Relaxed structures from a DFT study of the solute W on the (110) surface of Mo (Im-3m); unreconstructed, with the step along [1-11], on the vicinal (5 4 -1) surface with terraces 11.5 Å wide, one W per 8.1 Å of step

They can include metastable forms, forms that only their symmetry keeps from distorting, and reference structures, such as a clean host or a free molecule. Many lattices were held, and may come from another functional.

A slab (68 Mo and 1 W atoms), relaxed in PBEsol with the first 33 atoms held:
69
Lattice="8.1268 0 0 0 11.7039 0 0 0 24.6" pbc="T T F"
Mo 0.903 7.524 5.491
Mo 3.612 7.524 5.491
Mo 6.321 7.524 5.491
Mo 1.806 10.032 5.973
Mo 4.515 10.032 5.973
Mo 7.224 10.032 5.973
Mo 0 0.836 6.456
Mo 2.709 0.836 6.456
Mo 5.418 0.836 6.456
Mo 0.903 3.344 6.939
Mo 3.612 3.344 6.939
Mo 6.321 3.344 6.939
Mo 1.806 5.852 7.421
Mo 4.515 5.852 7.421
Mo 7.224 5.852 7.421
Mo 0 8.36 7.904
Mo 2.709 8.36 7.904
Mo 5.418 8.36 7.904
Mo 0.903 10.868 8.387
Mo 3.612 10.868 8.387
Mo 6.321 10.868 8.387
Mo 1.806 1.672 8.869
Mo 4.515 1.672 8.869
Mo 7.224 1.672 8.869
Mo 0 4.18 9.352
Mo 2.709 4.18 9.352
Mo 5.418 4.18 9.352
Mo 0.903 6.688 9.835
Mo 3.612 6.688 9.835
Mo 6.321 6.688 9.835
Mo 1.806 9.196 10.317
Mo 4.515 9.196 10.317
Mo 7.224 9.196 10.317
Mo 2.707 0.005 10.796
Mo 5.415 0.005 10.796
Mo 8.125 0.006 10.793
Mo 0.882 2.527 11.263
Mo 3.59 2.526 11.264
Mo 6.3 2.526 11.263
Mo 1.767 5.049 11.79
Mo 4.476 5.048 11.789
Mo 7.185 5.048 11.789
Mo 2.674 7.543 12.272
Mo 5.383 7.542 12.272
Mo 8.091 7.543 12.273
Mo 0.892 10.036 12.727
Mo 3.6 10.036 12.734
Mo 6.308 10.035 12.733
Mo 1.803 0.839 13.214
Mo 4.511 0.837 13.214
Mo 7.219 0.84 13.208
Mo 2.673 3.359 13.694
Mo 5.381 3.359 13.693
Mo 8.092 3.36 13.695
Mo 0.903 5.883 14.224
Mo 3.609 5.884 14.222
Mo 6.319 5.881 14.222
Mo 1.821 8.383 14.583
Mo 4.529 8.375 14.579
Mo 7.239 8.378 14.584
W 8.114 10.893 15.047
Mo 2.692 10.894 15.062
Mo 5.408 10.885 15.061
Mo 0.923 1.664 15.52
Mo 3.633 1.669 15.515
Mo 6.342 1.659 15.517
Mo 1.812 4.108 15.919
Mo 4.525 4.106 15.918
Mo 7.227 4.105 15.92

A slab (68 Mo and 1 W atoms), relaxed in PBEsol with the first 33 atoms held:
69
Lattice="8.1268 0 0 0 11.7039 0 0 0 24.6" pbc="T T F"
Mo 0.903 7.524 5.491
Mo 3.612 7.524 5.491
Mo 6.321 7.524 5.491
Mo 1.806 10.032 5.973
Mo 4.515 10.032 5.973
Mo 7.224 10.032 5.973
Mo 0 0.836 6.456
Mo 2.709 0.836 6.456
Mo 5.418 0.836 6.456
Mo 0.903 3.344 6.939
Mo 3.612 3.344 6.939
Mo 6.321 3.344 6.939
Mo 1.806 5.852 7.421
Mo 4.515 5.852 7.421
Mo 7.224 5.852 7.421
Mo 0 8.36 7.904
Mo 2.709 8.36 7.904
Mo 5.418 8.36 7.904
Mo 0.903 10.868 8.387
Mo 3.612 10.868 8.387
Mo 6.321 10.868 8.387
Mo 1.806 1.672 8.869
Mo 4.515 1.672 8.869
Mo 7.224 1.672 8.869
Mo 0 4.18 9.352
Mo 2.709 4.18 9.352
Mo 5.418 4.18 9.352
Mo 0.903 6.688 9.835
Mo 3.612 6.688 9.835
Mo 6.321 6.688 9.835
Mo 1.806 9.196 10.317
Mo 4.515 9.196 10.317
Mo 7.224 9.196 10.317
Mo 2.708 0.006 10.797
Mo 5.416 0.006 10.797
Mo 8.125 0.005 10.797
Mo 0.882 2.526 11.263
Mo 3.59 2.527 11.264
Mo 6.299 2.527 11.264
Mo 1.768 5.049 11.787
Mo 4.476 5.049 11.789
Mo 7.184 5.049 11.789
Mo 2.674 7.546 12.273
Mo 5.381 7.545 12.272
Mo 8.091 7.545 12.27
Mo 0.893 10.039 12.732
Mo 3.602 10.039 12.733
Mo 6.31 10.038 12.733
Mo 1.802 0.84 13.213
Mo 4.511 0.841 13.215
Mo 7.219 0.84 13.214
Mo 2.674 3.361 13.697
Mo 5.381 3.36 13.696
Mo 8.092 3.361 13.693
W 0.898 5.884 14.221
Mo 3.605 5.884 14.227
Mo 6.315 5.885 14.223
Mo 1.829 8.383 14.581
Mo 4.536 8.382 14.577
Mo 7.248 8.375 14.579
Mo 2.699 10.897 15.054
Mo 5.408 10.893 15.056
Mo 8.113 10.894 15.055
Mo 0.915 1.668 15.512
Mo 3.627 1.668 15.516
Mo 6.335 1.668 15.516
Mo 1.815 4.107 15.933
Mo 4.518 4.106 15.922
Mo 7.239 4.117 15.918

A slab (68 Mo and 1 W atoms), relaxed in PBEsol with the first 33 atoms held:
69
Lattice="8.1268 0 0 0 11.7039 0 0 0 24.6" pbc="T T F"
Mo 0.903 7.524 5.491
Mo 3.612 7.524 5.491
Mo 6.321 7.524 5.491
Mo 1.806 10.032 5.973
Mo 4.515 10.032 5.973
Mo 7.224 10.032 5.973
Mo 0 0.836 6.456
Mo 2.709 0.836 6.456
Mo 5.418 0.836 6.456
Mo 0.903 3.344 6.939
Mo 3.612 3.344 6.939
Mo 6.321 3.344 6.939
Mo 1.806 5.852 7.421
Mo 4.515 5.852 7.421
Mo 7.224 5.852 7.421
Mo 0 8.36 7.904
Mo 2.709 8.36 7.904
Mo 5.418 8.36 7.904
Mo 0.903 10.868 8.387
Mo 3.612 10.868 8.387
Mo 6.321 10.868 8.387
Mo 1.806 1.672 8.869
Mo 4.515 1.672 8.869
Mo 7.224 1.672 8.869
Mo 0 4.18 9.352
Mo 2.709 4.18 9.352
Mo 5.418 4.18 9.352
Mo 0.903 6.688 9.835
Mo 3.612 6.688 9.835
Mo 6.321 6.688 9.835
Mo 1.806 9.196 10.317
Mo 4.515 9.196 10.317
Mo 7.224 9.196 10.317
Mo 2.708 0.006 10.797
Mo 5.416 0.007 10.798
Mo 8.126 0.007 10.798
Mo 0.881 2.527 11.263
Mo 3.592 2.527 11.262
Mo 6.299 2.528 11.267
Mo 1.767 5.051 11.787
Mo 4.477 5.05 11.791
Mo 7.184 5.05 11.79
Mo 2.675 7.547 12.274
Mo 5.381 7.544 12.275
Mo 8.092 7.545 12.273
Mo 0.893 10.038 12.733
Mo 3.602 10.04 12.733
Mo 6.311 10.037 12.733
Mo 1.802 0.839 13.217
Mo 4.513 0.84 13.217
Mo 7.22 0.842 13.216
Mo 2.676 3.357 13.687
Mo 5.381 3.364 13.7
Mo 8.089 3.362 13.696
Mo 0.899 5.888 14.219
Mo 3.608 5.886 14.235
Mo 6.319 5.885 14.227
Mo 1.828 8.386 14.578
Mo 4.535 8.383 14.58
Mo 7.241 8.381 14.577
Mo 2.7 10.896 15.058
Mo 5.401 10.901 15.056
Mo 8.112 10.896 15.054
Mo 0.915 1.664 15.522
Mo 3.625 1.674 15.525
Mo 6.337 1.673 15.519
W 1.819 4.104 15.917
Mo 4.505 4.112 15.934
Mo 7.245 4.112 15.926

A slab (69 Mo and 1 W atoms), relaxed in PBEsol with the first 33 atoms held:
70
Lattice="8.1268 0 0 0 11.7039 0 0 0 24.6" pbc="T T F"
Mo 0.903 7.524 5.491
Mo 3.612 7.524 5.491
Mo 6.321 7.524 5.491
Mo 1.806 10.032 5.973
Mo 4.515 10.032 5.973
Mo 7.224 10.032 5.973
Mo 0 0.836 6.456
Mo 2.709 0.836 6.456
Mo 5.418 0.836 6.456
Mo 0.903 3.344 6.939
Mo 3.612 3.344 6.939
Mo 6.321 3.344 6.939
Mo 1.806 5.852 7.421
Mo 4.515 5.852 7.421
Mo 7.224 5.852 7.421
Mo 0 8.36 7.904
Mo 2.709 8.36 7.904
Mo 5.418 8.36 7.904
Mo 0.903 10.868 8.387
Mo 3.612 10.868 8.387
Mo 6.321 10.868 8.387
Mo 1.806 1.672 8.869
Mo 4.515 1.672 8.869
Mo 7.224 1.672 8.869
Mo 0 4.18 9.352
Mo 2.709 4.18 9.352
Mo 5.418 4.18 9.352
Mo 0.903 6.688 9.835
Mo 3.612 6.688 9.835
Mo 6.321 6.688 9.835
Mo 1.806 9.196 10.317
Mo 4.515 9.196 10.317
Mo 7.224 9.196 10.317
Mo 2.706 0.004 10.802
Mo 5.413 0 10.802
Mo 8.122 11.699 10.808
Mo 0.881 2.52 11.272
Mo 3.589 2.518 11.262
Mo 6.307 2.515 11.273
Mo 4.495 5.027 11.736
Mo 1.761 5.042 11.77
Mo 7.194 5.047 11.787
Mo 5.38 7.541 12.26
Mo 2.663 7.56 12.257
Mo 8.081 7.559 12.278
Mo 0.878 10.046 12.739
Mo 3.587 10.046 12.747
Mo 6.291 10.024 12.753
Mo 1.797 0.838 13.225
Mo 4.506 0.836 13.225
Mo 7.212 0.831 13.221
Mo 5.393 3.347 13.679
Mo 2.675 3.352 13.691
Mo 8.089 3.353 13.704
Mo 3.627 5.852 14.104
Mo 6.33 5.882 14.214
Mo 0.883 5.893 14.258
Mo 7.199 8.371 14.606
Mo 1.805 8.355 14.653
Mo 4.491 8.381 14.678
Mo 0.001 10.897 15.047
Mo 2.72 10.886 15.071
Mo 5.397 10.89 15.073
Mo 0.904 1.675 15.524
Mo 3.617 1.702 15.547
Mo 6.31 1.696 15.531
Mo 7.193 4.114 15.937
Mo 1.818 4.209 15.949
Mo 4.492 4.166 15.94
W 2.912 6.622 16.253

A slab (69 Mo and 1 W atoms), relaxed in PBEsol with the first 33 atoms held:
70
Lattice="8.1268 0 0 0 11.7039 0 0 0 24.6" pbc="T T F"
Mo 0.903 7.524 5.491
Mo 3.612 7.524 5.491
Mo 6.321 7.524 5.491
Mo 1.806 10.032 5.973
Mo 4.515 10.032 5.973
Mo 7.224 10.032 5.973
Mo 0 0.836 6.456
Mo 2.709 0.836 6.456
Mo 5.418 0.836 6.456
Mo 0.903 3.344 6.939
Mo 3.612 3.344 6.939
Mo 6.321 3.344 6.939
Mo 1.806 5.852 7.421
Mo 4.515 5.852 7.421
Mo 7.224 5.852 7.421
Mo 0 8.36 7.904
Mo 2.709 8.36 7.904
Mo 5.418 8.36 7.904
Mo 0.903 10.868 8.387
Mo 3.612 10.868 8.387
Mo 6.321 10.868 8.387
Mo 1.806 1.672 8.869
Mo 4.515 1.672 8.869
Mo 7.224 1.672 8.869
Mo 0 4.18 9.352
Mo 2.709 4.18 9.352
Mo 5.418 4.18 9.352
Mo 0.903 6.688 9.835
Mo 3.612 6.688 9.835
Mo 6.321 6.688 9.835
Mo 1.806 9.196 10.317
Mo 4.515 9.196 10.317
Mo 7.224 9.196 10.317
Mo 2.709 0.005 10.796
Mo 5.41 -0.001 10.791
Mo 8.125 0.008 10.789
Mo 0.889 2.529 11.258
Mo 3.594 2.525 11.263
Mo 6.303 2.514 11.266
Mo 1.774 5.047 11.786
Mo 4.493 5.04 11.789
Mo 7.19 5.05 11.791
Mo 2.702 7.52 12.233
Mo 8.1 7.543 12.267
Mo 5.401 7.551 12.284
Mo 0.894 10.049 12.702
Mo 3.61 10.029 12.732
Mo 6.3 10.043 12.734
Mo 4.492 0.823 13.222
Mo 1.797 0.854 13.217
Mo 7.196 0.87 13.191
Mo 2.677 3.358 13.688
Mo 5.379 3.354 13.695
Mo 8.096 3.36 13.694
Mo 0.898 5.865 14.213
Mo 3.615 5.892 14.199
Mo 6.331 5.883 14.229
Mo 1.832 8.372 14.574
Mo 4.563 8.398 14.614
Mo 7.255 8.381 14.691
Mo 5.366 10.871 15.09
Mo 8.1 10.907 15.076
Mo 2.665 10.867 15.191
Mo 0.972 1.699 15.538
Mo 3.633 1.662 15.543
Mo 6.343 1.655 15.49
Mo 1.816 4.121 15.92
Mo 4.52 4.099 15.913
Mo 7.217 4.093 15.922
W 0.931 9.319 16.593
